Relaxed structures from a DFT study of Si(CH3)2(N(C(CH3)(NCH3))(CH3)) adsorbed on Cu(111)

They can include metastable forms and reference structures, such as a clean host or a free molecule. Learned potentials proposed many of the starting structures, and made any amorphous part.

A slab (C6Cu64H15N2Si), relaxed in rev-vdW-DF2 with the first 32 atoms held:
88
Lattice="10.2041 0 0 -5.102 8.837 0 0 0 25" pbc="T T F"
Cu 1.276 0.736 6
Cu 3.826 0.736 6
Cu 6.378 0.736 6
Cu 8.929 0.736 6
Cu 0 2.946 6
Cu 2.551 2.946 6
Cu 5.102 2.946 6
Cu 7.653 2.946 6
Cu -1.276 5.155 6
Cu 1.275 5.155 6
Cu 3.826 5.155 6
Cu 6.378 5.155 6
Cu -2.551 7.364 6
Cu 0 7.364 6
Cu 2.551 7.364 6
Cu 5.102 7.364 6
Cu 0 0 8.083
Cu 2.551 0 8.083
Cu 5.102 0 8.083
Cu 7.653 0 8.083
Cu -1.276 2.209 8.083
Cu 1.275 2.209 8.083
Cu 3.826 2.209 8.083
Cu 6.378 2.209 8.083
Cu -2.551 4.418 8.083
Cu 0 4.418 8.083
Cu 2.551 4.418 8.083
Cu 5.102 4.418 8.083
Cu -3.827 6.628 8.083
Cu -1.276 6.628 8.083
Cu 1.276 6.628 8.083
Cu 3.826 6.628 8.083
Cu -0.033 1.49 10.123
Cu 7.623 1.495 10.137
Cu 1.244 3.692 10.143
Cu 6.347 3.702 10.138
Cu -2.584 5.912 10.142
Cu -0.039 5.908 10.129
Cu 2.521 5.911 10.137
Cu 5.075 5.909 10.137
Cu 1.241 8.116 10.141
Cu 3.797 8.12 10.145
Cu 2.537 1.483 10.194
Cu 5.046 1.481 10.183
Cu -1.291 3.69 10.162
Cu 3.779 3.692 10.159
Cu -3.863 8.137 10.164
Cu -1.314 8.15 10.195
Cu 1.195 0.779 12.23
Cu 6.364 0.756 12.172
Cu 8.875 0.75 12.2
Cu 2.494 2.994 12.239
Cu 5.079 2.991 12.18
Cu 7.611 2.967 12.204
Cu -1.314 5.173 12.204
Cu 1.228 5.191 12.178
Cu 3.79 5.188 12.192
Cu 6.338 5.179 12.219
Cu -2.604 7.373 12.197
Cu -0.033 7.362 12.178
Cu 2.515 7.38 12.209
Cu 5.052 7.377 12.204
Cu -0.026 2.947 12.252
Cu 3.783 0.761 12.443
Si 1.114 1.934 14.358
N 4.04 0.995 14.491
H -0.265 7.907 14.649
H 6.07 0.343 14.759
N 2.648 2.811 14.883
H 1.682 4.676 14.853
H -3.271 8.381 14.929
C 5.034 0.078 15.049
H -0.447 3.902 14.952
C 3.807 2.124 15.126
H 3.429 4.783 15.065
H -1.171 2.306 15.208
C 1.141 0.297 15.328
C -0.238 2.885 15.308
C 2.54 4.199 15.346
H -4.98 8.714 15.306
H 5.217 3.639 15.644
H 4.973 0.018 16.149
C 4.782 2.733 16.101
H 5.608 2.055 16.328
H 1.411 0.517 16.377
H 0.035 2.924 16.378
H 2.392 4.261 16.438
H 4.295 3.039 17.038

A slab (C6Cu64H15N2Si), relaxed in rev-vdW-DF2 with the first 32 atoms held:
88
Lattice="10.2041 0 0 -5.102 8.837 0 0 0 25" pbc="T T F"
Cu 1.276 0.736 6
Cu 3.826 0.736 6
Cu 6.378 0.736 6
Cu 8.929 0.736 6
Cu 0 2.946 6
Cu 2.551 2.946 6
Cu 5.102 2.946 6
Cu 7.653 2.946 6
Cu -1.276 5.155 6
Cu 1.275 5.155 6
Cu 3.826 5.155 6
Cu 6.378 5.155 6
Cu -2.551 7.364 6
Cu 0 7.364 6
Cu 2.551 7.364 6
Cu 5.102 7.364 6
Cu 0 0 8.083
Cu 2.551 0 8.083
Cu 5.102 0 8.083
Cu 7.653 0 8.083
Cu -1.276 2.209 8.083
Cu 1.275 2.209 8.083
Cu 3.826 2.209 8.083
Cu 6.378 2.209 8.083
Cu -2.551 4.418 8.083
Cu 0 4.418 8.083
Cu 2.551 4.418 8.083
Cu 5.102 4.418 8.083
Cu -3.827 6.628 8.083
Cu -1.276 6.628 8.083
Cu 1.276 6.628 8.083
Cu 3.826 6.628 8.083
Cu -0.032 1.482 10.142
Cu 5.071 1.491 10.14
Cu -1.315 3.698 10.129
Cu 1.245 3.702 10.137
Cu 3.799 3.7 10.138
Cu 6.344 3.702 10.142
Cu -0.034 5.907 10.141
Cu 2.521 5.91 10.145
Cu 1.245 8.122 10.137
Cu 3.793 8.117 10.123
Cu 2.504 1.482 10.16
Cu 7.637 1.479 10.163
Cu -2.59 5.939 10.194
Cu 5.065 5.928 10.164
Cu -3.841 8.11 10.193
Cu -1.333 8.108 10.184
Cu 1.218 0.782 12.236
Cu 3.801 0.78 12.185
Cu 6.335 0.757 12.205
Cu -0.047 2.98 12.178
Cu 2.514 2.978 12.192
Cu 5.062 2.968 12.219
Cu 7.614 2.963 12.203
Cu -1.308 5.151 12.175
Cu 1.239 5.171 12.209
Cu 3.776 5.168 12.203
Cu 6.323 5.162 12.195
Cu -0.015 7.384 12.173
Cu 2.496 7.378 12.2
Cu 5.02 7.407 12.232
Cu 8.903 0.738 12.254
Cu -2.597 7.387 12.442
Si 4.935 8.577 14.361
N -2.362 7.582 14.492
H -1.487 5.682 14.575
H 0.472 2.471 14.81
H -0.326 7.001 14.846
N 1.379 0.58 14.908
H 5.605 6.172 14.932
H 8.519 1.739 14.963
C -1.364 6.67 15.048
H 2.209 2.531 15.092
H 7.755 0.158 15.199
C -2.585 8.699 15.152
C 8.7 0.713 15.31
C 1.293 1.978 15.349
H 3.897 6.531 15.286
C 4.922 6.935 15.323
H 4.514 0.298 15.82
H -1.485 6.538 16.138
C 3.485 0.338 16.207
H 8.966 0.736 16.383
H 1.097 2.062 16.431
H 5.18 7.146 16.378
H 3.279 1.357 16.545
H -1.663 8.512 17.085

A slab (C6Cu64H15N2Si), relaxed in rev-vdW-DF2 with the first 32 atoms held:
88
Lattice="10.2041 0 0 -5.102 8.837 0 0 0 25" pbc="T T F"
Cu 1.276 0.736 6
Cu 3.826 0.736 6
Cu 6.378 0.736 6
Cu 8.929 0.736 6
Cu 0 2.946 6
Cu 2.551 2.946 6
Cu 5.102 2.946 6
Cu 7.653 2.946 6
Cu -1.276 5.155 6
Cu 1.275 5.155 6
Cu 3.826 5.155 6
Cu 6.378 5.155 6
Cu -2.551 7.364 6
Cu 0 7.364 6
Cu 2.551 7.364 6
Cu 5.102 7.364 6
Cu 0 0 8.083
Cu 2.551 0 8.083
Cu 5.102 0 8.083
Cu 7.653 0 8.083
Cu -1.276 2.209 8.083
Cu 1.275 2.209 8.083
Cu 3.826 2.209 8.083
Cu 6.378 2.209 8.083
Cu -2.551 4.418 8.083
Cu 0 4.418 8.083
Cu 2.551 4.418 8.083
Cu 5.102 4.418 8.083
Cu -3.827 6.628 8.083
Cu -1.276 6.628 8.083
Cu 1.276 6.628 8.083
Cu 3.826 6.628 8.083
Cu -0.022 1.487 10.144
Cu 7.622 1.492 10.138
Cu -1.309 3.7 10.136
Cu 1.244 3.699 10.144
Cu 3.789 3.702 10.134
Cu 6.344 3.698 10.131
Cu -0.03 5.91 10.142
Cu 2.518 5.909 10.148
Cu -3.853 8.118 10.125
Cu 1.242 8.12 10.133
Cu 2.527 1.473 10.212
Cu 5.039 1.48 10.184
Cu -2.584 5.92 10.154
Cu 5.067 5.928 10.161
Cu -1.318 8.142 10.203
Cu 3.805 8.12 10.152
Cu 1.196 0.734 12.233
Cu 6.36 0.753 12.17
Cu 8.871 0.773 12.216
Cu -0.043 2.974 12.195
Cu 2.504 2.994 12.195
Cu 5.06 2.998 12.169
Cu 7.615 2.973 12.198
Cu -1.307 5.17 12.188
Cu 1.238 5.177 12.227
Cu 3.784 5.188 12.208
Cu 6.331 5.163 12.188
Cu -2.616 7.368 12.228
Cu -0.014 7.366 12.183
Cu 2.516 7.386 12.202
Cu 5.071 7.409 12.256
Cu 3.778 0.756 12.44
Si -3.998 8.397 14.358
N 4.013 0.564 14.479
H 4.852 2.478 14.577
H 6.035 1.181 14.848
H 6.859 5.667 14.808
H 1.767 1.969 14.925
N -2.443 7.56 14.893
C 4.99 1.492 15.047
H 4.692 6.395 14.958
H -1.606 5.612 15.085
C -1.313 8.287 15.146
H 3.934 7.974 15.217
C 1.096 1.199 15.325
H 0.068 1.595 15.304
C -2.523 6.164 15.342
C 4.879 7.417 15.314
H 0.681 7.94 15.877
H 4.86 1.614 16.136
C -0.358 7.828 16.219
H 1.373 0.987 16.375
H -2.716 6.083 16.426
H 5.156 7.384 16.383
H -0.519 6.788 16.514
H -0.478 8.454 17.119

A slab (C6Cu64H15N2Si), relaxed in rev-vdW-DF2 with the first 32 atoms held:
88
Lattice="10.2041 0 0 -5.102 8.837 0 0 0 25" pbc="T T F"
Cu 1.276 0.736 6
Cu 3.826 0.736 6
Cu 6.378 0.736 6
Cu 8.929 0.736 6
Cu 0 2.946 6
Cu 2.551 2.946 6
Cu 5.102 2.946 6
Cu 7.653 2.946 6
Cu -1.276 5.155 6
Cu 1.275 5.155 6
Cu 3.826 5.155 6
Cu 6.378 5.155 6
Cu -2.551 7.364 6
Cu 0 7.364 6
Cu 2.551 7.364 6
Cu 5.102 7.364 6
Cu 0 0 8.083
Cu 2.551 0 8.083
Cu 5.102 0 8.083
Cu 7.653 0 8.083
Cu -1.276 2.209 8.083
Cu 1.275 2.209 8.083
Cu 3.826 2.209 8.083
Cu 6.378 2.209 8.083
Cu -2.551 4.418 8.083
Cu 0 4.418 8.083
Cu 2.551 4.418 8.083
Cu 5.102 4.418 8.083
Cu -3.827 6.628 8.083
Cu -1.276 6.628 8.083
Cu 1.276 6.628 8.083
Cu 3.826 6.628 8.083
Cu -0.036 1.489 10.133
Cu 2.521 1.49 10.132
Cu 5.079 1.492 10.144
Cu 7.618 1.485 10.146
Cu -1.309 3.698 10.14
Cu 1.242 3.706 10.143
Cu 3.796 3.705 10.139
Cu 6.347 3.708 10.148
Cu -2.584 5.908 10.139
Cu -0.033 5.92 10.146
Cu -1.29 8.116 10.15
Cu 1.246 8.124 10.119
Cu 2.516 5.923 10.15
Cu 5.073 5.94 10.198
Cu -3.884 8.109 10.185
Cu 3.799 8.096 10.226
Cu 1.242 0.787 12.164
Cu 3.787 0.768 12.184
Cu 6.341 0.768 12.21
Cu 8.889 0.785 12.187
Cu -0.044 2.972 12.209
Cu 2.513 2.97 12.2
Cu 5.065 2.972 12.2
Cu 7.613 2.97 12.216
Cu -1.319 5.168 12.195
Cu 1.223 5.16 12.189
Cu 3.779 5.172 12.175
Cu 6.352 5.17 12.215
Cu -2.555 7.377 12.169
Cu -0.018 7.39 12.263
Cu 2.426 7.404 12.255
Cu 5.068 7.381 12.49
H 3.418 5.335 14.219
Si 1.271 7.592 14.498
H 1.291 0.646 14.634
N 5.153 7.716 14.609
H -2.968 7.913 14.612
H 6.209 1.278 14.945
H 4.663 0.423 15.043
H 0.378 5.245 14.959
C -3.847 8.44 15.012
H 9.178 1.425 15.069
C 4.013 8.106 15.137
C 3.31 5.813 15.223
H -0.854 6.498 15.155
N 2.943 7.231 15.166
C 5.734 0.352 15.298
C 0.207 6.262 15.337
H 4.278 5.705 15.727
C 8.961 0.614 15.789
H 2.532 5.257 15.761
H -3.754 8.474 16.113
H 7.967 0.755 16.215
H 5.823 0.288 16.397
H 0.388 6.285 16.427
H 9.697 0.706 16.604
